Relaxed crystal structures

NbMn2 (I4/mmm), no spin, relaxed in r2SCAN+rVV10:
{"group": "I4/mmm", "cell": {"a": 2.976, "c": 8.808}, "sites": [["Nb", "2a", 0, 0, 0], ["Mn", "4e", 0, 0, 0.3286]]}

NbFe2 (P6222), relaxed in r2SCAN+rVV10:
{"group": "P6_222", "cell": {"a": 4.583, "c": 6.929}, "sites": [["Nb", "3d", 0.5, 0, 0.5], ["Fe", "6j", 0.1619, 0.3238, 0.5]]}

NbFe2 (P63/mmc), relaxed in r2SCAN+rVV10:
{"group": "P6_3/mmc", "cell": {"a": 4.866, "c": 15.853}, "sites": [["Nb", "4e", 0, 0, 0.0963], ["Nb", "4f", "1/3", "2/3", 0.8436], ["Fe", "4f", "1/3", "2/3", 0.1241], ["Fe", "6g", 0.5, 0, 0], ["Fe", "6h", 0.1647, 0.3294, 0.25]]}

NbCo2 (Fd-3m), relaxed in r2SCAN+rVV10:
{"group": "Fd-3m", "origin": 2, "cell": {"a": 6.758}, "sites": [["Nb", "8a", 0.125, 0.125, 0.125], ["Co", "16d", 0.5, 0.5, 0.5]]}

NbCo2 (I4/mmm), relaxed in r2SCAN+D3:
{"group": "I4/mmm", "cell": {"a": 3.061, "c": 8.49}, "sites": [["Nb", "2a", 0, 0, 0], ["Co", "4e", 0, 0, 0.3286]]}
